Relaxed structures from a DFT study of the intrinsic stacking fault on (111) in a random diamond-cubic Si0.75Ge0.25 alloy

They can include metastable forms and reference structures, such as a clean host or a free molecule. Learned potentials proposed many of the starting structures, and made any amorphous part.

The alloy (36 Ge and 108 Si atoms), relaxed in r2SCAN:
144
Lattice="11.6598 -6.7318 0 0 13.4636 0 1.9433 1.122 19.0796" pbc="T T T"
Si 3.88 11.227 0.347
Si 7.746 -2.228 0.359
Si 11.687 -2.232 0.396
Si 1.949 1.124 0.388
Si 5.815 1.084 0.352
Si 9.713 1.105 0.385
Si 3.862 4.467 0.39
Ge 7.794 4.501 0.382
Ge 11.675 4.495 0.38
Si 9.729 7.835 0.4
Si 1.924 7.874 0.385
Ge 5.86 7.878 0.414
Ge 7.764 -2.262 2.75
Ge 5.793 1.113 2.743
Si 9.73 1.102 2.739
Si 3.916 4.477 2.744
Si 1.979 7.868 2.74
Si 11.652 -2.264 2.757
Si 1.925 1.13 2.753
Si 7.784 4.529 2.779
Si 11.652 4.527 2.785
Si 5.839 7.843 2.81
Si 9.712 7.842 2.767
Ge 3.866 11.215 2.75
Si 11.645 -4.5 3.549
Si 9.731 -1.121 3.51
Si 3.845 2.26 3.53
Si 5.818 -1.132 3.562
Ge 7.795 2.262 3.563
Ge 11.677 2.251 3.554
Ge 1.959 5.609 3.55
Si 5.833 5.603 3.568
Si 9.714 5.624 3.571
Si 7.779 8.941 3.58
Si 3.899 8.952 3.57
Si 1.919 12.37 3.57
Si 11.658 -4.543 5.937
Ge 9.694 -1.14 5.914
Ge 3.875 2.264 5.942
Si 1.961 12.35 5.948
Ge 5.827 -1.133 5.97
Si 11.687 2.235 5.965
Si 7.758 2.279 5.975
Si 1.987 5.633 5.967
Si 5.828 5.623 5.954
Si 9.684 5.618 5.951
Si 3.889 8.973 5.953
Si 7.77 8.954 5.96
Ge 11.697 -2.269 6.719
Si 5.845 1.144 6.738
Si 9.704 7.843 6.748
Si 1.956 7.861 6.736
Si 7.775 -2.293 6.766
Si 1.933 1.099 6.757
Ge 9.715 1.148 6.784
Si 3.905 4.525 6.766
Si 7.755 4.508 6.753
Ge 11.657 4.496 6.762
Si 5.827 7.854 6.754
Si 3.857 11.199 6.759
Si 7.796 -2.277 9.143
Si 1.969 1.096 9.135
Ge 5.838 1.152 9.146
Si 3.927 4.484 9.143
Si 7.773 4.5 9.136
Si 9.682 7.824 9.13
Si 5.834 7.85 9.144
Si 3.861 11.197 9.139
Ge 11.632 -2.233 9.162
Si 9.709 1.133 9.198
Si 11.648 4.5 9.18
Ge 1.945 7.896 9.151
Ge 11.651 -4.537 9.932
Ge 5.83 -1.159 9.95
Si 3.868 2.262 9.942
Si 7.793 2.281 9.941
Si 5.846 5.613 9.949
Si 9.7 5.606 9.912
Si 7.772 8.959 9.942
Si 1.945 12.329 9.939
Si 9.675 -1.105 9.972
Si 11.63 2.272 9.965
Ge 1.98 5.601 9.976
Si 3.92 8.988 9.951
Si 5.852 -1.152 12.348
Si 9.704 -1.126 12.337
Ge 7.758 2.245 12.338
Si 11.64 2.23 12.317
Si 3.887 2.282 12.304
Si 5.822 5.62 12.321
Ge 9.677 5.593 12.309
Si 3.919 8.961 12.31
Si 7.764 8.973 12.312
Si 1.965 12.33 12.294
Ge 11.668 -4.449 12.362
Si 1.955 5.623 12.363
Si 9.676 -3.357 13.117
Ge 3.898 0.012 13.123
Si 7.767 -0.025 13.124
Si 11.655 -0.002 13.076
Si 9.731 3.345 13.138
Si 1.985 3.395 13.139
Si 5.798 3.395 13.121
Si 3.892 6.738 13.094
Ge 11.684 6.709 13.125
Si 7.738 6.752 13.123
Ge 1.951 10.079 13.122
Si 5.832 10.081 13.116
Si 9.699 -3.394 15.468
Si 3.889 -0.005 15.53
Si 7.732 0.014 15.478
Ge 11.681 0.025 15.47
Si 2.002 3.339 15.494
Si 5.822 3.367 15.486
Si 9.715 3.405 15.491
Ge 3.897 6.729 15.497
Si 7.768 6.743 15.487
Si 1.945 10.102 15.532
Si 5.799 10.081 15.478
Ge 11.674 6.722 15.56
Si 7.761 4.501 16.234
Ge 11.677 -2.287 16.254
Ge 7.756 -2.244 16.281
Si 1.982 1.133 16.318
Si 5.817 1.131 16.281
Ge 9.677 1.148 16.295
Si 3.903 4.467 16.316
Si 11.661 4.453 16.322
Si 1.96 7.882 16.322
Si 5.852 7.866 16.27
Si 9.693 7.862 16.29
Si 3.887 11.216 16.289
Si 5.817 1.119 18.649
Ge 7.746 4.467 18.635
Si 9.748 7.88 18.648
Si 7.765 -2.209 18.677
Ge 11.663 -2.242 18.695
Si 9.711 1.124 18.692
Si 1.958 1.157 18.673
Si 11.672 4.447 18.673
Si 3.883 4.479 18.683
Ge 5.813 7.846 18.662
Si 1.943 7.857 18.687
Si 3.914 11.209 18.651

The alloy (36 Ge and 108 Si atoms), relaxed in r2SCAN:
144
Lattice="11.6598 -6.7318 0 0 13.4636 0 -1.9433 1.122 19.0802" pbc="T T T"
Si 5.814 1.087 0.347
Si 3.874 11.225 0.343
Si 7.751 -2.227 0.371
Si 1.947 1.123 0.392
Si 9.716 1.105 0.384
Si 0.028 4.502 0.384
Si 3.857 4.469 0.39
Ge 7.795 4.502 0.388
Si 9.73 7.835 0.398
Si 1.921 7.872 0.385
Ge 5.856 7.878 0.414
Ge 0.015 11.224 0.375
Ge 5.793 1.117 2.736
Si 9.74 1.102 2.737
Si -0.004 4.472 2.74
Si 3.909 4.478 2.745
Si 1.975 7.865 2.743
Ge 3.856 11.21 2.744
Ge 7.772 -2.261 2.768
Si 1.922 1.131 2.761
Si 7.788 4.528 2.789
Si 5.835 7.84 2.809
Si 9.716 7.843 2.763
Si -0.005 11.257 2.778
Si 5.807 -1.13 3.537
Si 9.75 -1.118 3.52
Si -0.017 2.246 3.543
Si 3.846 2.261 3.527
Si 1.914 -1.096 3.577
Ge 7.8 2.254 3.558
Ge 1.95 5.608 3.559
Si 5.829 5.6 3.564
Si 9.725 5.625 3.571
Si 3.893 8.949 3.573
Si 7.781 8.929 3.578
Ge 0.021 8.988 3.564
Ge 5.782 -1.149 5.929
Ge 9.772 -1.106 5.932
Si -0.007 2.244 5.933
Ge 3.849 2.277 5.937
Si 5.799 5.621 5.946
Si 7.811 2.243 5.966
Si 1.946 5.626 5.982
Si 9.752 5.623 5.951
Si 7.78 8.908 5.955
Si 0.017 8.989 5.984
Si 3.868 8.963 5.957
Si 1.927 12.335 5.962
Si 9.737 -5.619 6.75
Ge 7.782 -2.286 6.722
Si 1.906 1.108 6.725
Si 9.742 1.156 6.745
Si 5.811 7.848 6.744
Ge 5.848 1.137 6.782
Si 0.048 4.465 6.76
Si 3.874 4.531 6.764
Ge 7.778 4.508 6.762
Si 1.938 7.854 6.771
Si 0.001 11.22 6.759
Si 3.839 11.189 6.761
Ge 1.944 1.146 9.138
Si 0.043 4.472 9.139
Si 3.889 4.5 9.141
Si 5.792 7.824 9.127
Si 9.749 7.83 9.132
Si -0.019 11.203 9.141
Si 3.897 11.19 9.14
Ge 7.742 -2.232 9.162
Si 5.821 1.134 9.195
Ge 9.719 1.167 9.157
Si 7.764 4.503 9.18
Si 1.948 7.85 9.156
Si 3.902 2.278 9.931
Si 5.816 5.607 9.915
Si 9.722 5.6 9.937
Ge 7.765 8.925 9.927
Si 3.886 8.962 9.944
Si 5.783 -1.105 9.967
Ge 9.756 -1.134 9.967
Si -0.017 2.259 9.952
Si 7.742 2.274 9.965
Si 1.958 5.61 9.95
Si 0.034 8.992 9.954
Ge 1.942 12.308 9.963
Si 5.816 -1.126 12.333
Ge 3.869 2.243 12.332
Si 7.753 2.231 12.316
Si 0.003 2.28 12.311
Si 1.935 5.619 12.321
Ge 5.792 5.594 12.312
Si 9.739 5.6 12.293
Si 0.033 8.964 12.313
Si 3.88 8.975 12.314
Ge 7.782 -4.451 12.359
Si 9.73 -1.111 12.357
Si 1.967 12.313 12.358
Si 9.759 -3.337 13.137
Ge 0.012 0.012 13.128
Si 3.883 -0.024 13.129
Si 7.77 -0.003 13.069
Si 5.843 3.344 13.137
Ge 9.725 3.348 13.12
Si 1.915 3.394 13.123
Si 0.006 6.739 13.091
Ge 7.8 6.709 13.126
Si 3.852 6.753 13.123
Si 1.948 10.082 13.12
Si 5.793 10.107 13.117
Si 9.775 -3.393 15.492
Si 3.846 0.015 15.483
Ge 7.794 0.024 15.465
Si 1.938 3.366 15.488
Si 5.827 3.404 15.491
Si 9.718 3.371 15.528
Ge 0.011 6.728 15.494
Si 3.882 6.744 15.487
Si 1.916 10.082 15.482
Si 5.813 10.07 15.469
Si 0.002 13.458 15.533
Ge 7.789 6.722 15.561
Si 3.874 4.504 16.237
Si 9.754 -5.599 16.319
Ge 7.789 -2.287 16.253
Si 1.929 1.132 16.284
Ge 5.791 1.147 16.298
Si 9.732 1.151 16.315
Si 0.016 4.466 16.313
Si 7.772 4.452 16.321
Si 1.964 7.866 16.27
Si 5.806 7.862 16.292
Si -0.002 11.214 16.287
Ge 3.871 11.221 16.287
Ge 3.858 4.471 18.637
Si 0.025 11.205 18.647
Si 9.73 -5.576 18.673
Si 3.88 -2.206 18.684
Ge 7.775 -2.242 18.693
Si 1.927 1.119 18.652
Si 5.825 1.124 18.696
Si 9.715 1.126 18.679
Si 7.783 4.447 18.672
Si -0.005 4.477 18.679
Ge 1.922 7.846 18.662
Si 5.859 7.88 18.651

The alloy (36 Ge and 108 Si atoms), relaxed in r2SCAN:
144
Lattice="11.6598 -6.7318 0 0 13.4636 0 0 -2.2439 19.0798" pbc="T T T"
Si 3.877 -2.239 0.35
Si 5.814 1.088 0.346
Si 9.731 -5.632 0.409
Si 7.748 -2.224 0.362
Si 1.95 1.124 0.388
Si 9.714 1.106 0.39
Si 0.029 4.502 0.386
Si 3.86 4.466 0.392
Ge 7.794 4.499 0.384
Si 1.922 7.872 0.386
Ge 5.855 7.875 0.411
Ge 0.014 11.223 0.373
Si 11.657 -2.259 2.742
Ge 5.792 1.118 2.735
Si 9.735 1.102 2.747
Si 3.914 4.475 2.748
Si 1.977 7.866 2.743
Si 9.716 -5.623 2.778
Ge 3.861 -2.25 2.754
Ge 7.767 -2.255 2.754
Si 1.927 1.133 2.753
Si 7.784 4.524 2.782
Si 11.652 4.523 2.774
Si 5.833 7.839 2.805
Si 11.653 -4.486 3.542
Si 5.815 -1.124 3.549
Si 9.743 -1.123 3.515
Si 3.848 2.259 3.536
Si 7.771 -4.522 3.562
Si 1.91 -1.091 3.567
Ge 7.793 2.256 3.567
Ge 1.956 5.608 3.557
Si 5.832 5.6 3.568
Si 9.719 5.613 3.573
Si 3.894 8.948 3.576
Ge 0.022 8.986 3.563
Si 7.74 -4.525 5.928
Si 1.922 -1.117 5.947
Ge 5.794 -1.107 5.948
Ge 9.759 -1.138 5.923
Si 0.033 2.249 5.928
Ge 3.875 2.264 5.951
Si 7.753 2.266 5.981
Si 1.964 5.625 5.979
Si 5.824 5.611 5.954
Si 9.717 5.565 5.954
Si 0.039 8.995 5.979
Si 3.878 8.963 5.962
Ge 9.719 -5.616 6.709
Si 3.838 -2.259 6.724
Si 0.054 4.472 6.732
Si 5.82 7.842 6.749
Ge 7.772 -2.286 6.774
Si 1.929 1.104 6.758
Si 5.836 1.147 6.769
Ge 9.728 1.157 6.78
Si 3.892 4.524 6.773
Si 7.757 4.496 6.753
Si 1.948 7.853 6.767
Si 0.008 11.219 6.755
Ge 3.884 -2.221 9.137
Si 1.975 1.11 9.137
Si 5.832 1.132 9.143
Ge 0.007 4.524 9.146
Si 7.736 4.463 9.134
Si 1.927 7.835 9.146
Si 5.849 7.828 9.135
Si 0.028 11.198 9.136
Ge 9.685 -5.592 9.156
Si 7.766 -2.241 9.188
Si 9.709 1.133 9.191
Si 3.895 4.49 9.155
Si 5.846 -1.093 9.926
Si 3.898 2.245 9.942
Si 7.758 2.242 9.916
Si 5.831 5.601 9.946
Ge 9.708 5.565 9.928
Si 0.007 8.966 9.941
Si 7.729 -4.472 9.975
Si 1.924 -1.106 9.95
Si 9.688 -1.1 9.956
Ge 0.036 2.232 9.976
Si 1.977 5.623 9.954
Ge 3.89 8.94 9.962
Si 7.76 -4.493 12.34
Si 1.945 -1.085 12.31
Ge 5.813 -1.125 12.328
Si 9.697 -1.138 12.311
Ge 7.734 2.23 12.311
Si 3.876 2.254 12.315
Si 1.975 5.598 12.312
Si 5.823 5.612 12.315
Si 0.024 8.967 12.295
Si 0.011 2.255 12.363
Ge 9.726 5.651 12.36
Si 3.912 8.947 12.357
Si 5.826 -3.39 13.13
Si 9.712 -3.368 13.076
Si 0.043 0.03 13.14
Si 3.858 0.03 13.118
Si 7.787 -0.021 13.13
Ge 9.743 3.347 13.126
Si 1.948 3.374 13.091
Si 5.793 3.389 13.12
Ge 0.007 6.715 13.119
Si 3.889 6.717 13.12
Si 7.735 6.743 13.122
Ge 1.957 10.112 13.128
Si 5.79 -3.351 15.483
Ge 9.737 -3.342 15.471
Si 0.059 -0.027 15.495
Si 3.881 0.001 15.483
Si 7.77 0.038 15.484
Ge 1.953 3.363 15.494
Si 5.824 3.379 15.484
Si 0.001 6.737 15.528
Si 3.857 6.716 15.481
Si 7.757 6.704 15.473
Si 1.946 10.093 15.534
Ge 9.732 3.357 15.56
Si 5.818 1.137 16.231
Ge 9.734 -5.655 16.258
Si 3.874 -2.235 16.282
Ge 7.735 -2.217 16.297
Si 1.961 1.1 16.312
Si 9.715 1.085 16.318
Si 0.016 4.517 16.319
Si 3.907 4.498 16.269
Si 7.75 4.495 16.293
Si 1.942 7.848 16.289
Ge 5.812 7.853 16.286
Si 0.038 11.23 16.321
Si 3.873 -2.249 18.65
Ge 5.801 1.103 18.631
Si 1.971 7.839 18.65
Ge 9.719 -5.611 18.698
Si 7.769 -2.24 18.693
Si 11.658 -2.24 18.683
Si 1.94 1.111 18.678
Si 9.726 1.078 18.67
Ge 3.865 4.476 18.661
Si 7.804 4.512 18.653
Si 5.822 7.888 18.682
Si 0.015 11.253 18.675

The alloy (36 Ge and 108 Si atoms), relaxed in r2SCAN:
144
Lattice="11.6598 -6.7318 0 0 13.4636 0 -1.9433 1.122 19.0799" pbc="T T T"
Si 7.75 -2.226 0.372
Si 1.952 1.121 0.39
Si 5.814 1.085 0.356
Si 9.712 1.109 0.386
Si 0.027 4.501 0.391
Si 3.86 4.466 0.394
Ge 7.795 4.504 0.393
Si 9.729 7.837 0.411
Si 1.922 7.87 0.39
Ge 5.854 7.877 0.418
Ge 0.013 11.226 0.381
Si 3.875 11.224 0.356
Ge 5.792 1.115 2.747
Si 9.733 1.109 2.74
Si -0.005 4.472 2.75
Si 3.912 4.475 2.75
Si 1.975 7.863 2.746
Ge 7.77 -2.26 2.767
Si 1.928 1.127 2.756
Si 7.786 4.531 2.792
Si 5.832 7.838 2.813
Si 9.713 7.846 2.779
Ge 3.858 11.21 2.76
Si -0.009 11.26 2.784
Si 5.814 -1.133 3.548
Si 9.743 -1.112 3.513
Si -0.004 2.24 3.54
Si 3.846 2.259 3.534
Si 1.912 -1.095 3.578
Ge 7.794 2.261 3.562
Ge 1.954 5.604 3.556
Si 5.83 5.599 3.57
Si 9.72 5.627 3.577
Si 3.892 8.946 3.575
Si 7.77 8.935 3.579
Ge 0.02 8.988 3.557
Ge 5.789 -1.154 5.928
Ge 9.758 -1.091 5.903
Si 0.038 2.222 5.905
Ge 3.875 2.255 5.93
Si 5.825 5.61 5.939
Si 9.723 5.647 5.938
Si 7.74 8.942 5.936
Si 3.872 8.954 5.94
Si 1.918 12.333 5.945
Si 7.758 2.28 5.954
Si 1.963 5.611 5.959
Si 0.036 8.975 5.954
Ge 9.725 -3.403 6.684
Si 0.001 0.008 6.736
Si 3.842 -0.013 6.716
Si 1.917 3.386 6.747
Si 5.838 3.388 6.74
Si 3.892 6.725 6.741
Si 7.767 6.716 6.728
Si 0.054 6.755 6.72
Si 1.955 10.096 6.736
Si 5.808 10.05 6.737
Ge 7.759 0.031 6.762
Ge 9.733 3.38 6.754
Ge 9.745 -3.389 9.128
Ge 3.902 0.018 9.121
Si 1.949 3.373 9.129
Si 5.831 3.375 9.118
Si 3.898 6.728 9.126
Si 7.762 6.683 9.11
Ge 0.043 6.757 9.129
Si 1.944 10.072 9.119
Si 5.789 10.101 9.116
Si -0.027 13.472 9.123
Si 7.743 0.025 9.171
Si 9.718 3.369 9.172
Si 5.84 -1.139 9.944
Si 0.042 2.227 9.943
Si 3.894 2.282 9.904
Si 7.76 2.263 9.936
Si 1.984 5.598 9.946
Si 5.825 5.6 9.889
Si 9.709 5.611 9.921
Ge 7.736 8.944 9.909
Si 0.01 9.01 9.943
Si 3.874 8.965 9.928
Ge 1.916 12.322 9.947
Ge 9.703 -1.101 9.958
Si 5.824 -1.131 12.331
Ge 3.873 2.241 12.325
Si 7.752 2.229 12.312
Si 0.014 2.274 12.318
Si 1.94 5.617 12.331
Ge 5.797 5.591 12.305
Si 9.735 5.604 12.295
Si 0.03 8.965 12.318
Si 3.874 8.976 12.316
Ge 7.776 -4.446 12.358
Si 9.724 -1.107 12.363
Si 1.96 12.314 12.359
Si 9.761 -3.338 13.132
Ge 0.009 0.01 13.144
Si 3.886 -0.029 13.121
Si 7.768 -0.001 13.087
Si 5.844 3.343 13.137
Si 1.921 3.392 13.134
Ge 9.72 3.35 13.129
Si 0.004 6.738 13.095
Ge 7.797 6.715 13.132
Si 3.857 6.752 13.127
Si 1.944 10.084 13.127
Si 5.788 10.108 13.127
Si 9.776 -3.394 15.49
Si 3.849 0.013 15.477
Ge 7.793 0.025 15.478
Si 1.942 3.365 15.496
Si 5.827 3.403 15.491
Si 9.717 3.372 15.536
Ge 0.01 6.728 15.498
Si 3.885 6.744 15.491
Si 1.915 10.082 15.487
Si 5.813 10.07 15.477
Si 0.002 13.457 15.546
Ge 7.787 6.726 15.566
Si 3.878 4.502 16.243
Si 9.754 -5.597 16.325
Ge 7.792 -2.288 16.258
Si 1.934 1.128 16.286
Ge 5.789 1.148 16.302
Si 9.733 1.151 16.324
Si 0.018 4.464 16.315
Si 7.772 4.454 16.323
Si 1.966 7.864 16.271
Si 5.807 7.863 16.301
Si -0.001 11.213 16.298
Ge 3.871 11.221 16.292
Ge 3.862 4.468 18.643
Si 9.73 -5.575 18.68
Si 3.879 -2.207 18.689
Ge 7.777 -2.243 18.698
Si 1.932 1.115 18.654
Si 5.824 1.124 18.699
Si 9.715 1.125 18.687
Si 7.782 4.449 18.674
Si -0.004 4.476 18.683
Ge 1.924 7.842 18.664
Si 5.861 7.881 18.659
Si 0.026 11.205 18.658

The alloy (36 Ge and 108 Si atoms), relaxed in r2SCAN:
144
Lattice="11.6598 -6.7318 0 0 13.4636 0 0 -2.2439 19.0788" pbc="T T T"
Si 9.731 -5.627 0.411
Si 3.876 -2.241 0.354
Si 7.749 -2.226 0.371
Si 1.951 1.122 0.394
Si 5.815 1.084 0.355
Si 9.713 1.109 0.387
Si 0.029 4.5 0.391
Si 3.86 4.467 0.395
Ge 7.796 4.502 0.39
Si 1.923 7.871 0.392
Ge 5.854 7.875 0.42
Ge 0.012 11.225 0.382
Si 11.657 -2.262 2.748
Ge 5.793 1.111 2.746
Si 9.734 1.107 2.742
Si 1.977 7.862 2.749
Si 9.716 -5.618 2.779
Ge 3.861 -2.257 2.757
Ge 7.769 -2.26 2.765
Si 1.927 1.128 2.76
Si 3.913 4.474 2.751
Si 7.786 4.529 2.79
Si 11.649 4.526 2.787
Si 5.831 7.838 2.816
Si 11.653 -4.489 3.548
Si 9.745 -1.115 3.509
Si 3.848 2.258 3.533
Si 7.772 -4.527 3.571
Si 1.914 -1.097 3.569
Si 5.814 -1.135 3.551
Ge 7.793 2.261 3.562
Ge 1.954 5.604 3.558
Si 5.831 5.598 3.57
Si 9.717 5.628 3.581
Si 3.893 8.946 3.584
Ge 0.022 8.986 3.559
Si 7.742 -4.518 5.924
Ge 5.789 -1.155 5.933
Si 1.923 -1.132 5.929
Ge 9.76 -1.097 5.898
Si 0.036 2.228 5.918
Ge 3.881 2.255 5.929
Si 5.827 5.611 5.937
Si 9.718 5.65 5.944
Si 7.755 2.28 5.954
Si 1.964 5.61 5.962
Si 0.037 8.972 5.956
Si 3.874 8.956 5.953
Si 5.819 -3.417 6.74
Ge 9.715 -3.403 6.703
Si 0.01 0.004 6.72
Si 3.839 -0.012 6.718
Si 1.926 3.384 6.748
Si 5.838 3.393 6.747
Ge 9.732 3.379 6.746
Si 0.051 6.749 6.724
Si 3.895 6.721 6.742
Si 7.758 6.729 6.73
Si 1.952 10.103 6.739
Ge 7.766 0.027 6.753
Si 5.844 -3.365 9.12
Si 0.025 -0.015 9.095
Ge 3.884 0.002 9.127
Si 1.98 3.38 9.127
Si 5.838 3.375 9.128
Ge 0.012 6.734 9.137
Si 3.897 6.701 9.123
Si 7.732 6.744 9.113
Si 1.92 10.114 9.123
Ge 9.685 -3.362 9.156
Si 7.768 0.008 9.161
Si 9.708 3.341 9.159
Si 7.731 -4.51 9.949
Si 1.923 -1.133 9.932
Si 5.851 -1.139 9.909
Si 9.691 -1.097 9.948
Ge 0.04 2.227 9.947
Si 7.76 2.242 9.907
Si 3.906 2.274 9.935
Si 1.977 5.595 9.936
Si 5.829 5.603 9.929
Ge 9.707 5.622 9.898
Si 0.002 9.002 9.933
Ge 3.88 8.97 9.934
Si 7.759 -4.495 12.335
Si 1.942 -1.09 12.31
Ge 5.815 -1.137 12.328
Si 9.698 -1.139 12.317
Ge 7.736 2.228 12.318
Si 3.88 2.257 12.323
Si 1.976 5.59 12.313
Si 5.822 5.612 12.316
Si 0.022 8.969 12.302
Si 0.014 2.252 12.356
Ge 9.725 5.666 12.353
Si 3.905 8.95 12.351
Si 5.824 -3.399 13.135
Si 9.713 -3.373 13.077
Si 0.044 0.031 13.145
Si 3.859 0.025 13.117
Si 7.785 -0.027 13.137
Si 1.947 3.369 13.101
Si 5.796 3.39 13.13
Ge 9.742 3.357 13.127
Ge 0.009 6.713 13.126
Si 3.887 6.718 13.12
Si 7.732 6.744 13.129
Ge 1.955 10.11 13.142
Si 5.79 -3.354 15.487
Ge 9.737 -3.343 15.472
Si 0.059 -0.026 15.499
Si 3.883 0 15.484
Si 7.769 0.037 15.49
Ge 1.952 3.361 15.502
Si 5.826 3.379 15.493
Si 0.001 6.738 15.534
Si 3.856 6.717 15.483
Si 7.756 6.705 15.478
Si 1.946 10.093 15.545
Ge 9.73 3.364 15.562
Si 5.818 1.136 16.239
Ge 9.733 -5.653 16.261
Si 3.875 -2.234 16.287
Ge 7.734 -2.218 16.3
Si 1.963 1.099 16.316
Si 9.715 1.09 16.317
Si 0.015 4.517 16.323
Si 3.907 4.501 16.272
Si 7.749 4.498 16.301
Si 1.942 7.849 16.296
Ge 5.812 7.853 16.293
Si 0.038 11.233 16.326
Ge 5.803 1.102 18.64
Ge 9.719 -5.607 18.7
Si 3.874 -2.249 18.655
Si 7.768 -2.242 18.697
Si 11.658 -2.239 18.688
Si 1.941 1.11 18.683
Si 9.725 1.084 18.669
Ge 3.866 4.479 18.664
Si 7.804 4.516 18.659
Si 1.968 7.84 18.657
Si 5.822 7.889 18.688
Si 0.014 11.255 18.681

The alloy (36 Ge and 108 Si atoms), relaxed in r2SCAN:
144
Lattice="11.6598 -6.7318 0 0 13.4636 0 1.9433 1.122 19.0799" pbc="T T T"
Si 7.748 -2.226 0.369
Si 11.688 -2.232 0.395
Si 1.951 1.122 0.395
Si 5.815 1.082 0.355
Si 9.714 1.109 0.388
Si 3.861 4.467 0.398
Ge 7.796 4.503 0.389
Ge 11.673 4.495 0.38
Si 9.731 7.837 0.406
Si 1.924 7.872 0.39
Ge 5.855 7.876 0.417
Si 3.877 11.224 0.354
Ge 5.795 1.111 2.746
Si 9.735 1.109 2.742
Si 1.978 7.865 2.747
Ge 7.769 -2.259 2.764
Si 11.658 -2.261 2.753
Si 1.927 1.129 2.762
Si 3.914 4.476 2.754
Si 7.787 4.53 2.788
Si 11.651 4.527 2.784
Si 5.833 7.838 2.811
Si 9.716 7.847 2.773
Ge 3.862 11.21 2.759
Si 11.652 -4.492 3.55
Si 9.743 -1.114 3.506
Si 3.851 2.257 3.531
Si 5.815 -1.135 3.559
Ge 7.793 2.261 3.562
Ge 11.682 2.256 3.558
Ge 1.955 5.608 3.562
Si 5.833 5.6 3.57
Si 9.718 5.629 3.573
Si 3.894 8.947 3.577
Si 7.772 8.935 3.569
Si 1.913 12.366 3.572
Si 11.691 -4.509 5.92
Ge 5.791 -1.157 5.944
Ge 9.757 -1.094 5.892
Ge 3.883 2.253 5.925
Si 5.831 5.612 5.938
Si 9.719 5.649 5.934
Si 7.741 8.942 5.923
Si 3.876 8.954 5.943
Si 1.921 12.328 5.935
Si 11.698 2.242 5.955
Si 7.756 2.281 5.954
Si 1.964 5.615 5.968
Ge 9.71 -3.397 6.696
Si 3.837 -0.012 6.719
Si 11.705 0.021 6.721
Si 1.925 3.382 6.732
Si 5.84 3.394 6.747
Ge 9.733 3.382 6.742
Si 3.901 6.725 6.743
Si 7.765 6.725 6.731
Si 11.663 6.729 6.729
Si 5.817 10.04 6.739
Si 1.957 10.096 6.74
Ge 7.769 0.031 6.759
Ge 9.676 -3.354 9.148
Ge 3.855 0.012 9.127
Ge 11.639 0.028 9.131
Si 1.977 3.358 9.102
Si 5.84 3.381 9.129
Si 3.93 6.743 9.125
Si 7.769 6.721 9.118
Si 11.649 6.689 9.112
Si 5.824 10.049 9.12
Si 1.948 10.092 9.128
Si 7.79 0.029 9.167
Si 9.711 3.378 9.156
Ge 11.691 -4.509 9.914
Ge 5.853 -1.152 9.944
Si 3.903 2.279 9.925
Si 7.773 2.262 9.92
Si 11.656 2.291 9.937
Ge 1.98 5.602 9.941
Si 5.846 5.611 9.933
Si 9.7 5.612 9.894
Si 7.736 8.936 9.942
Si 3.884 8.969 9.924
Si 1.913 12.315 9.927
Si 9.69 -1.096 9.966
Si 9.71 -1.12 12.345
Ge 7.756 2.24 12.338
Si 11.643 2.232 12.311
Si 3.894 2.285 12.306
Si 5.822 5.62 12.324
Ge 9.68 5.598 12.309
Si 3.91 8.957 12.307
Si 7.756 8.971 12.324
Si 1.955 12.325 12.297
Ge 11.678 -4.443 12.362
Si 5.852 -1.155 12.357
Si 1.955 5.62 12.352
Si 9.678 -3.356 13.117
Ge 3.895 0.012 13.124
Si 7.768 -0.027 13.136
Si 11.661 0.001 13.081
Si 9.732 3.346 13.135
Si 1.992 3.399 13.144
Si 5.802 3.395 13.132
Si 3.888 6.736 13.096
Ge 11.685 6.716 13.134
Si 7.738 6.75 13.133
Ge 1.949 10.077 13.134
Si 5.823 10.079 13.123
Si 9.699 -3.394 15.47
Si 3.887 -0.005 15.532
Si 7.733 0.013 15.488
Ge 11.684 0.026 15.475
Si 2.005 3.342 15.499
Si 5.825 3.366 15.495
Si 9.713 3.403 15.49
Ge 3.895 6.727 15.5
Si 7.768 6.741 15.495
Si 1.944 10.102 15.54
Si 5.795 10.08 15.485
Ge 11.673 6.726 15.567
Si 7.762 4.5 16.244
Ge 11.676 -2.288 16.257
Ge 7.754 -2.247 16.288
Si 1.981 1.134 16.323
Si 5.815 1.129 16.286
Ge 9.678 1.147 16.3
Si 3.904 4.466 16.322
Si 11.657 4.453 16.322
Si 1.96 7.882 16.329
Si 5.849 7.863 16.273
Si 9.691 7.863 16.298
Si 3.883 11.216 16.296
Ge 7.746 4.466 18.645
Si 7.764 -2.21 18.684
Ge 11.661 -2.241 18.698
Si 5.815 1.116 18.655
Si 9.712 1.124 18.697
Si 1.958 1.157 18.678
Si 11.668 4.449 18.672
Si 3.884 4.477 18.688
Ge 5.808 7.842 18.665
Si 1.942 7.857 18.692
Si 9.746 7.881 18.656
Si 3.912 11.207 18.657
